Relaxed structures: I4/mcm Pt3Ge(101) on Pm-3m BaSnO3(100)

3 cells of Pt3Ge(101) on 5 of BaSnO3(100), with [1-1-1] along [011]; the film is strained by +4.6% and +1.2% in the plane and −3.1% along its normal. The learned potential PET-MAD placed the film on the substrate, for up to three pairs of terminations. DFT then relaxed up to 6 Å on each side of the interface, with the rest of the substrate held and the rest of the film rigid, and the same atoms of each slab alone.

The strained slab of I4/mcm Pt3Ge(101) alone (18 Ge and 54 Pt atoms), relaxed in r2SCAN+rVV10:
72
Lattice="4.1233 4.1233 0 -12.3698 8.2465 0 0 0 25.6" pbc="T T F"
Ge -0.083 5.447 7.139
Ge -5.58 6.822 7.139
Ge -11.08 8.197 7.139
Pt 3.051 4.648 7.203
Pt -2.445 6.023 7.203
Pt -7.942 7.397 7.203
Pt 0.397 2.971 7.373
Pt -5.1 4.346 7.373
Pt -6.474 9.844 7.373
Pt -2.502 3.163 7.556
Pt -3.877 8.661 7.556
Pt -9.375 10.035 7.556
Ge -1.016 2.176 9.296
Pt 1.071 4.808 9.27
Pt -4.427 6.183 9.27
Pt -9.924 7.558 9.27
Ge -2.39 7.674 9.295
Ge -7.888 9.048 9.295
Pt -1.796 5.053 9.622
Pt -7.294 6.428 9.622
Pt -8.668 11.927 9.622
Pt 1.442 1.874 9.854
Pt -4.057 3.247 9.854
Pt -5.431 8.745 9.854
Pt -0.408 3.493 11.346
Pt -5.906 4.867 11.346
Pt -7.28 10.365 11.346
Ge 2.127 3.466 11.639
Ge -3.371 4.84 11.639
Ge -8.869 6.214 11.639
Pt -2.624 1.753 11.745
Pt -3.998 7.25 11.745
Pt -9.496 8.625 11.745
Pt 0.137 0.791 12.063
Pt -1.238 6.289 12.063
Pt -6.735 7.663 12.063
Pt -2.165 3.816 13.487
Pt -7.663 5.19 13.487
Pt -9.037 10.688 13.487
Pt 0.556 2.839 13.919
Pt -4.942 4.213 13.919
Pt -6.316 9.711 13.919
Ge -0.077 5.29 13.957
Ge -5.575 6.664 13.957
Ge -11.072 8.039 13.957
Pt 2.459 5.219 14.24
Pt -3.039 6.594 14.24
Pt -8.537 7.968 14.24
Pt -3.444 2.746 15.721
Pt -4.818 8.244 15.721
Pt -10.316 9.618 15.721
Pt -1.585 5.022 15.931
Pt -7.082 6.397 15.931
Pt -8.457 11.894 15.931
Ge -0.981 2.48 16.265
Ge -2.355 7.978 16.265
Ge -7.853 9.352 16.265
Pt 1.085 3.923 16.372
Pt -4.413 5.297 16.372
Pt -9.91 6.672 16.372
Pt 0.5 1.489 18.01
Pt -0.875 6.987 18.01
Pt -6.373 8.361 18.01
Pt -2.393 1.731 18.183
Pt -3.767 7.229 18.183
Pt -9.265 8.603 18.183
Pt -0.941 4.197 18.396
Pt -6.438 5.571 18.396
Pt -7.813 11.069 18.396
Ge 2.196 3.352 18.515
Ge -3.302 4.726 18.515
Ge -8.799 6.101 18.515

The interface (25 Ba, 18 Ge, 75 O, 54 Pt and 25 Sn atoms), relaxed in r2SCAN+rVV10:
197
Lattice="4.1233 4.1233 0 -12.3698 8.2465 0 0 0 46.08" pbc="T T F"
O -0.001 2.059 6.739
O -6.182 4.121 6.739
O -2.059 4.122 6.739
O 2.064 4.122 6.739
O -8.248 6.182 6.739
O -4.124 6.182 6.739
O -0.001 6.182 6.739
O -10.306 8.245 6.739
O -6.182 8.245 6.739
O -8.248 10.306 6.739
Sn -2.063 2.06 6.758
Sn 2.06 2.06 6.758
Sn -6.187 6.184 6.758
Sn -2.063 6.184 6.758
Sn -6.187 10.307 6.758
Ba -4.125 4.12 8.73
Ba -0.002 4.12 8.73
Ba 4.122 4.12 8.73
Ba -8.248 8.243 8.73
Ba -4.125 8.243 8.73
O -2.062 2.061 8.784
O 2.062 2.061 8.784
O -6.185 6.184 8.784
O -2.062 6.184 8.784
O -6.185 10.307 8.784
Sn -2.061 2.06 10.846
O 0.001 2.061 10.84
O -6.183 4.122 10.841
O -2.059 4.122 10.841
O 2.064 4.122 10.841
O -8.246 6.184 10.84
Sn -6.184 6.183 10.846
O -4.123 6.185 10.84
Sn -2.061 6.183 10.846
O 0.001 6.184 10.84
O -10.306 8.245 10.841
O -6.183 8.245 10.841
Sn -10.307 10.306 10.846
O -8.246 10.308 10.84
Sn -6.184 10.306 10.846
Ba 0 0 12.9
O -2.062 2.062 12.9
O 2.062 2.062 12.9
Ba -4.123 4.123 12.9
Ba 0 4.123 12.9
O -6.185 6.185 12.9
O -2.062 6.185 12.9
Ba -8.246 8.246 12.9
Ba -4.123 8.246 12.9
O -6.185 10.308 12.9
Sn -2.062 2.062 14.962
O 0 2.062 14.962
Sn 2.062 2.062 14.962
O -6.185 4.123 14.962
O -2.062 4.123 14.962
O 2.062 4.123 14.962
O -8.247 6.185 14.962
Sn -6.185 6.185 14.962
O -4.123 6.185 14.962
Sn -2.062 6.185 14.962
O 0 6.185 14.962
O -10.308 8.246 14.962
O -6.185 8.246 14.962
O -8.246 10.308 14.962
Sn -6.185 10.308 14.962
Ba 0 0 17.024
O -2.062 2.062 17.024
O 2.062 2.062 17.024
Ba -4.123 4.123 17.024
Ba 0 4.123 17.024
O -6.185 6.185 17.024
O -2.062 6.185 17.024
Ba -8.246 8.246 17.024
Ba -4.123 8.246 17.024
O -6.185 10.308 17.024
Sn -2.062 2.062 19.085
O 0 2.062 19.085
Sn 2.062 2.062 19.085
O -6.185 4.123 19.085
O -2.062 4.123 19.085
O 2.062 4.123 19.085
O -8.247 6.185 19.085
Sn -6.185 6.185 19.085
O -4.123 6.185 19.085
Sn -2.062 6.185 19.085
O 0 6.185 19.085
O -10.308 8.246 19.085
O -6.185 8.246 19.085
O -8.246 10.308 19.085
Sn -6.185 10.308 19.085
O -2.052 2.037 21.132
Ba -4.142 4.132 21.137
Ba -0.011 4.116 21.115
O -6.186 6.185 21.133
Ba -8.247 8.252 21.13
Ba -4.124 8.253 21.127
Ba -8.241 12.36 21.131
O 2.031 2.091 21.151
O -2.064 6.178 21.168
O -6.187 10.312 21.15
Sn -2.081 2.035 23.166
Sn 2.058 2.057 23.222
O -2.083 4.074 23.22
O -6.199 4.158 23.21
O -8.227 6.205 23.189
Sn -6.19 6.211 23.203
O -4.155 6.192 23.188
Sn -2.084 6.183 23.231
O 0.006 6.166 23.204
O -6.181 8.25 23.178
O -10.313 8.269 23.166
O -8.268 10.317 23.197
Sn -6.186 10.321 23.208
O -0.028 2.038 23.26
O 2.033 4.116 23.257
Ba -0.071 4.092 25.138
Ba -4.265 4.2 25.207
O -2.101 6.183 25.222
Ba -8.186 8.218 25.214
Ba -4.147 8.322 25.185
O -6.176 10.339 25.205
O -2.099 1.989 25.313
O 2.008 2.024 25.306
Ba -8.114 12.274 25.265
O -6.208 6.266 25.369
Ge -2.272 2.026 27.097
Pt -9.91 10.136 27.397
Pt -5.997 6.452 27.632
Pt -0.45 5.588 28.013
Ge -3.589 6.42 28.157
Pt -0.264 2.794 28.28
Pt -2.904 4.006 28.275
Pt -5.817 3.888 28.44
Pt -4.426 8.813 28.354
Pt -7.109 9.471 28.399
Pt 2.056 4.289 28.487
Pt -11.829 8.226 28.597
Ge -9.268 8.262 28.731
Pt -7.731 6.768 29.857
Pt -9.238 10.425 29.985
Ge -4.252 2.878 30.139
Pt -2.242 5.665 30.207
Pt -5.093 5.989 30.243
Ge 0.663 1.728 30.348
Ge -5.894 8.44 30.332
Pt -6.364 11.051 30.494
Pt 0.276 4.408 30.575
Pt -1.829 2.456 30.674
Pt -3.164 8.2 30.807
Pt -3.756 4.271 32.1
Pt 1.87 2.893 32.278
Pt -4.963 9.777 32.296
Ge -8.038 10.915 32.342
Pt -0.343 1.017 32.525
Ge -1.285 4.153 32.529
Ge -6.599 5.644 32.504
Pt -7.297 8.052 32.453
Pt -1.791 6.625 32.64
Pt 0.971 5.639 32.897
Pt -4.526 7.013 32.897
Pt -10.024 8.387 32.897
Pt 0.044 3.166 34.321
Pt -5.454 4.54 34.321
Pt -6.828 10.038 34.321
Pt -2.733 3.563 34.753
Ge 2.132 4.639 34.791
Ge -3.366 6.014 34.791
Ge -8.864 7.388 34.791
Pt -4.107 9.06 34.753
Pt -9.605 10.435 34.753
Pt -0.83 5.943 35.073
Pt -6.328 7.318 35.073
Pt -11.825 8.692 35.073
Pt -1.235 2.096 36.555
Pt -2.609 7.594 36.555
Pt -8.107 8.968 36.555
Pt 0.624 4.372 36.765
Pt -4.873 5.746 36.765
Pt -10.371 7.121 36.765
Ge 1.228 1.83 37.098
Ge -4.269 3.204 37.098
Ge -5.644 8.702 37.098
Pt -2.204 4.647 37.206
Pt -7.702 6.021 37.206
Pt -9.076 11.519 37.206
Pt -2.789 2.213 38.844
Pt -4.164 7.711 38.844
Pt -9.661 9.086 38.844
Pt -0.184 1.081 39.017
Pt -1.558 6.579 39.017
Pt -7.056 7.953 39.017
Pt 1.268 3.547 39.23
Pt -4.229 4.921 39.23
Pt -5.604 10.419 39.23
Ge -1.093 4.076 39.348
Ge -6.59 5.45 39.348
Ge -7.965 10.948 39.348
